Relaxed point defects in V5C2 (C2/c)

Each is one defect in a periodic cell, named by the atoms that it adds and removes. Nearby atoms may have rearranged, and its site needn't be the most stable one. Unless it was free, the lattice is the bulk crystal's, which may come from another functional.

One interstitial H atom (C16HV40), relaxed in r2SCAN with the lattice free:
57
Lattice="4.9495 -2.4735 5.3182 11.2798 -0.0063 0.0181 -0.0051 9.9005 0.0081" pbc="T T T"
V 4.533 0.359 0.415
V 10.174 2.848 0.429
C 1.105 3.865 0.435
V 4.53 5.311 0.427
V 10.18 7.792 0.445
C 6.749 1.393 0.461
C 6.732 6.335 0.477
C 1.107 8.809 0.452
V 3.051 2.914 1.002
V 8.678 0.49 1.106
V 8.672 5.435 1.116
V 3.038 7.889 1.074
V 11.088 0.365 1.34
V 5.451 2.843 1.329
V 5.441 7.791 1.341
V 11.086 5.315 1.351
V 2.211 0.47 1.564
V 7.857 2.965 1.584
V 2.201 5.412 1.594
V 7.85 7.914 1.593
V 6.349 0.369 2.238
C 4.148 1.385 2.189
V 12.003 2.843 2.237
C 9.791 3.862 2.215
V 6.351 5.318 2.248
C 4.136 6.332 2.21
C 9.784 8.81 2.22
V 12.012 7.789 2.258
H 13.733 3.66 2.675
V 4.175 -0.463 3.074
C 12.051 0.993 3.122
V 9.836 2.008 3.083
C 6.396 3.464 3.116
V 4.184 4.483 3.095
C 12.039 5.941 3.142
V 9.838 6.957 3.094
C 6.398 8.417 3.12
V 8.336 -0.588 3.738
V 13.986 1.914 3.738
V 8.33 4.361 3.748
V 13.975 6.856 3.768
V 10.746 -0.465 3.99
V 5.101 2.011 3.981
V 10.736 4.483 4.003
V 5.099 6.961 3.992
V 7.514 1.891 4.215
V 7.509 6.836 4.225
V 13.149 -0.563 4.258
V 13.136 4.412 4.329
C 15.079 -1.483 4.88
V 6.007 -0.466 4.886
C 9.455 0.991 4.855
V 11.656 2.015 4.905
C 15.081 3.46 4.897
V 6.013 4.478 4.902
C 9.438 5.933 4.87
V 11.654 6.966 4.916

One interstitial S atom (C20SV50), relaxed in r2SCAN with the lattice free:
71
Lattice="-6.3616 2.4744 5.3354 5.6987 7.4521 0.0346 -4.979 7.417 -5.3591" pbc="T T T"
V -0.37 12.83 -4.908
V -1.899 10.518 -4.222
V -5.175 7.815 -4.005
V -2.724 12.917 -3.733
V -2.777 7.688 -3.529
V -4.26 10.307 -3.112
V 1.45 12.77 -3.089
C -0.774 13.827 -3.114
C -0.641 8.842 -3.04
V -6.385 9.47 -2.253
V -0.687 6.997 -2.212
C -4.224 8.465 -2.195
C 1.517 10.928 -2.179
V -0.714 11.971 -2.229
C -4.172 13.402 -2.216
V -2.265 4.48 -1.664
V -2.212 9.402 -1.636
V -2.222 14.312 -1.597
V -5.498 6.986 -1.355
V -5.47 11.962 -1.36
V 0.149 4.536 -1.346
V 0.209 9.495 -1.296
V -8.745 9.259 -1.143
V -3.044 11.848 -1.096
V -3.072 6.927 -1.034
V 2.602 9.418 -1.009
C -1.13 5.983 -0.461
C -6.788 8.426 -0.476
C -1.116 10.939 -0.463
C -6.716 13.464 -0.466
V -4.57 4.528 -0.448
V 1.108 7.01 -0.394
C 4.544 8.464 -0.432
V -4.49 9.475 -0.428
V -4.576 14.399 -0.423
S -8.503 11.126 -0.015
V -1.176 2.885 0.422
V -1.096 7.832 0.442
C -10.291 8.787 0.436
V -1.076 12.802 0.423
C 1.122 3.934 0.47
C -4.536 6.377 0.455
C 1.148 8.873 0.491
V -6.563 10.286 0.499
C -4.511 11.348 0.461
V -2.594 5.433 1.028
V -8.251 7.865 0.982
V -2.57 10.395 1.037
V 3.077 7.964 1.125
V -0.168 5.374 1.349
V -5.815 7.824 1.34
V -0.176 10.317 1.324
V -5.834 12.797 1.362
V -3.454 2.958 1.63
V -3.409 12.881 1.607
V -3.401 7.88 1.658
C -1.441 3.895 2.189
V -4.979 5.363 2.206
C -7.156 6.385 2.172
C -1.484 8.884 2.208
V 0.747 7.841 2.257
V -4.825 10.314 2.278
C -5.025 3.518 3.034
V -7.203 4.521 3.052
V -1.417 7.042 3.118
C -4.872 8.45 3.158
V -2.889 4.672 3.523
V -2.92 9.405 3.757
V -0.495 9.489 4.002
V -3.776 6.97 4.347
V -5.464 4.548 4.83

One interstitial F atom (C20FV50), relaxed in r2SCAN with the lattice free:
71
Lattice="-6.3339 2.4672 5.3014 5.6761 7.4567 0.0238 -4.9491 7.4228 -5.3284" pbc="T T T"
V -0.376 12.802 -4.891
V -1.871 10.439 -4.248
V -5.09 7.83 -4.002
V -2.662 8.047 -3.823
V -2.685 12.918 -3.745
C -0.741 8.889 -3.109
V -4.184 10.323 -3.083
V 1.342 12.784 -3.101
C -0.739 13.833 -3.108
F -2.46 6.187 -2.658
V -6.352 9.477 -2.253
V -0.585 7.047 -2.191
C -4.164 8.462 -2.209
C 1.497 10.942 -2.183
V -0.74 11.969 -2.222
C -4.139 13.423 -2.205
V -2.214 9.392 -1.586
V -2.215 14.331 -1.591
V -2.258 4.328 -1.492
V 0.17 4.544 -1.313
V -5.475 7 -1.329
V 0.21 9.502 -1.31
V -5.45 11.965 -1.334
V -8.695 9.366 -1.119
V -3.038 11.859 -1.08
V -3.11 6.98 -0.953
V 2.628 9.393 -1.044
C -6.74 8.468 -0.491
C -6.753 13.414 -0.464
V -4.574 4.518 -0.418
C -1.081 5.994 -0.412
V 1.132 7.029 -0.401
C 4.562 8.487 -0.424
V -4.513 9.497 -0.427
C -1.1 10.944 -0.441
V -4.518 14.441 -0.429
V -1.066 2.889 0.429
V -1.059 7.857 0.439
C -10.173 8.847 0.398
V -6.68 10.324 0.404
V -1.064 12.802 0.437
C 1.144 3.922 0.461
C -4.513 6.373 0.477
C 1.176 8.884 0.474
C -4.477 11.355 0.45
V -8.144 7.861 0.939
V -2.559 5.475 1.105
V 3.112 7.977 1.107
V -2.539 10.44 1.09
V -0.145 5.374 1.349
V -5.779 7.842 1.315
V -0.127 10.334 1.344
V -5.787 12.797 1.32
V -3.386 3.011 1.555
V -3.362 7.967 1.601
V -3.364 12.906 1.596
C -1.452 3.912 2.214
V -4.902 5.365 2.239
C -7.089 6.38 2.196
V 0.766 7.859 2.245
C -1.438 8.875 2.215
V -4.837 10.33 2.232
C -4.852 3.507 3.101
V -7.07 4.519 3.069
V -1.394 7.016 3.093
C -4.838 8.466 3.118
V -2.919 4.408 3.76
V -2.893 9.381 3.755
V -0.483 9.502 3.989
V -3.74 6.899 4.232
V -5.239 4.53 4.885

One interstitial B atom (BC20V50), relaxed in r2SCAN with the lattice free:
71
Lattice="-6.3552 2.4854 5.3108 5.6478 7.4247 0.0073 -4.9785 7.4446 -5.338" pbc="T T T"
V -0.433 12.805 -4.929
V -1.863 10.323 -4.401
V -5.171 7.855 -4.027
V -2.748 7.952 -3.765
V -2.781 12.886 -3.733
C -0.771 8.852 -3.162
V -4.322 10.377 -3.151
V 1.445 12.819 -3.111
C -0.814 13.803 -3.14
B -2.508 11.156 -2.694
V -0.762 7.015 -2.267
V -6.461 9.493 -2.278
C -4.203 8.509 -2.249
C 1.445 10.956 -2.226
V -0.695 11.935 -2.238
C -4.246 13.46 -2.227
V -2.235 9.426 -1.656
V -2.252 4.44 -1.62
V -2.268 14.36 -1.624
V 0.149 4.548 -1.37
V -5.493 7.032 -1.369
V -5.538 11.985 -1.357
V 0.167 9.484 -1.344
V -3.088 6.936 -1.099
V -8.751 9.403 -1.121
V 2.572 9.381 -1.105
V -3.154 11.989 -0.988
C -1.162 6.001 -0.488
C -6.815 8.466 -0.497
C 4.501 8.464 -0.474
V -4.583 9.507 -0.46
C -6.789 13.458 -0.525
V -4.614 14.484 -0.46
V -4.542 4.538 -0.433
V 1.071 7.016 -0.45
C -1.101 10.951 -0.439
V -1.144 2.905 0.375
C 1.062 3.916 0.388
C -4.539 6.404 0.423
V -1.109 7.851 0.399
C -10.205 8.906 0.412
C 1.124 8.866 0.437
V -6.758 10.313 0.382
C -4.583 11.339 0.447
V -1.083 12.808 0.399
V 3.05 7.932 1.049
V -8.268 7.969 1.036
V -2.61 5.487 1.054
V -2.604 10.442 1.058
V -0.205 5.384 1.293
V -5.844 7.856 1.29
V -0.188 10.319 1.319
V -5.834 12.812 1.279
V -3.434 3.002 1.562
V -3.437 7.963 1.554
V -3.43 12.921 1.564
C -1.484 3.911 2.175
V -4.933 5.378 2.209
C -7.157 6.406 2.161
V 0.724 7.853 2.217
C -1.5 8.877 2.179
V -4.938 10.333 2.214
V -7.109 4.55 3.043
V -1.455 7.02 3.046
C -4.884 3.522 3.091
C -4.893 8.476 3.081
V -2.964 4.431 3.696
V -2.956 9.39 3.706
V -0.549 9.496 3.97
V -3.79 6.91 4.202
V -5.311 4.545 4.861

One interstitial O atom (C20OV50), relaxed in r2SCAN with the lattice free:
71
Lattice="-6.3401 2.4722 5.3097 5.6475 7.4125 0.0113 -4.9668 7.42 -5.3437" pbc="T T T"
V -0.39 12.789 -4.909
V -1.879 10.391 -4.308
V -5.134 7.842 -3.99
V -2.761 7.889 -3.672
V -2.711 12.868 -3.736
C -0.708 8.867 -3.063
V -4.193 10.316 -3.093
V 1.437 12.78 -3.068
C -0.782 13.801 -3.121
V -6.385 9.48 -2.254
V -0.712 7.004 -2.228
C -4.174 8.466 -2.194
C 1.502 10.926 -2.187
V -0.75 11.951 -2.241
C -4.149 13.407 -2.214
V -2.222 4.425 -1.574
V -2.215 9.378 -1.595
V -2.22 14.341 -1.6
V -5.445 11.954 -1.357
V 0.192 4.534 -1.327
V -5.463 7.011 -1.341
V 0.202 9.482 -1.309
V -3.038 6.895 -1.075
V 2.607 9.366 -1.061
V -3.044 11.862 -1.064
V -8.699 9.405 -1.038
C -1.11 5.985 -0.451
C -6.762 8.469 -0.461
C -1.12 10.934 -0.461
C -6.72 13.418 -0.488
V -4.556 4.54 -0.431
V 1.119 6.996 -0.409
C 4.551 8.449 -0.447
V -4.534 9.479 -0.432
V -4.541 14.42 -0.427
O -8.459 11.134 -0.019
V -1.078 2.897 0.429
C -4.502 6.391 0.448
V -1.056 7.836 0.428
V -6.653 10.34 0.444
V -1.083 12.793 0.417
C 1.15 3.907 0.458
C -10.199 8.85 0.451
C 1.156 8.855 0.469
C -4.515 11.34 0.455
V -2.573 5.481 1.072
V -8.223 7.943 1.081
V 3.08 7.926 1.073
V -2.571 10.422 1.069
V -0.149 5.365 1.338
V -5.804 7.842 1.324
V -0.167 10.307 1.317
V -5.815 12.797 1.332
V -3.397 2.998 1.591
V -3.389 7.951 1.571
V -3.397 12.888 1.594
C -1.438 3.91 2.191
V -4.9 5.372 2.225
C -7.11 6.393 2.196
V 0.786 7.838 2.249
C -1.467 8.863 2.195
V -4.874 10.315 2.24
C -4.904 3.509 3.06
V -7.078 4.534 3.066
V -1.401 7.009 3.076
C -4.842 8.455 3.111
V -2.851 4.487 3.669
V -2.907 9.372 3.724
V -0.49 9.464 3.986
V -3.729 6.905 4.225
V -5.299 4.508 4.863

One interstitial Be atom (BeC20V50), relaxed in r2SCAN with the lattice free:
71
Lattice="-6.3677 2.4471 5.3322 5.7216 7.4888 0.0016 -4.9222 7.4181 -5.3205" pbc="T T T"
V -0.28 12.867 -4.819
V -1.755 10.413 -4.326
V -5.148 7.819 -3.898
V -2.675 7.975 -3.662
V -2.621 12.959 -3.584
C -0.737 8.894 -3.092
V 1.517 12.858 -3.054
V -4.247 10.294 -3.013
C -0.709 13.871 -3.045
V -0.701 7.036 -2.203
C -4.146 8.454 -2.152
V -6.418 9.477 -2.192
C 1.543 10.995 -2.182
V -0.655 11.998 -2.194
C -4.116 13.455 -2.138
V -2.216 4.412 -1.568
V -2.208 9.389 -1.548
V -2.156 14.374 -1.506
V 0.246 4.569 -1.412
V -5.461 6.999 -1.269
V 0.212 9.526 -1.312
V -5.465 11.989 -1.298
V -3.048 6.882 -1.055
V -3.038 11.883 -1.054
V -8.697 9.362 -1.011
V 2.618 9.438 -1.044
V -4.547 4.52 -0.391
C -1.098 5.957 -0.442
V 1.12 6.998 -0.384
C -6.768 8.452 -0.406
C 4.55 8.483 -0.443
V -4.558 9.508 -0.396
C -1.102 10.972 -0.445
C -6.626 13.503 -0.438
V -4.487 14.489 -0.366
V -1.147 2.864 0.444
Be 1.2 3.945 0.448
V -1.059 7.841 0.426
C -4.514 6.358 0.511
C -10.153 8.898 0.501
C 1.171 8.895 0.47
V -6.754 10.316 0.455
C -4.473 11.373 0.469
V -1.02 12.819 0.455
V -2.57 5.453 1.09
V -8.235 7.951 1.141
V 3.102 7.951 1.064
V -2.557 10.46 1.05
V -0.133 10.345 1.329
V -0.185 5.401 1.406
V -5.819 7.828 1.357
V -5.768 12.817 1.365
V -3.432 2.975 1.632
V -3.4 7.969 1.554
V -3.349 12.945 1.605
C -1.46 3.905 2.231
C -7.136 6.345 2.222
C -1.444 8.909 2.159
V -4.926 10.359 2.231
V -4.898 5.329 2.323
V 0.808 7.883 2.261
C -4.901 3.373 3.117
V -7.136 4.474 3.097
V -1.37 7.081 3.089
C -4.871 8.537 3.104
V -2.9 9.546 3.609
V -2.956 4.461 3.741
V -0.522 9.465 3.989
V -3.539 7.326 4.264
C -4.461 5.723 4.406
V -5.419 4.198 4.984
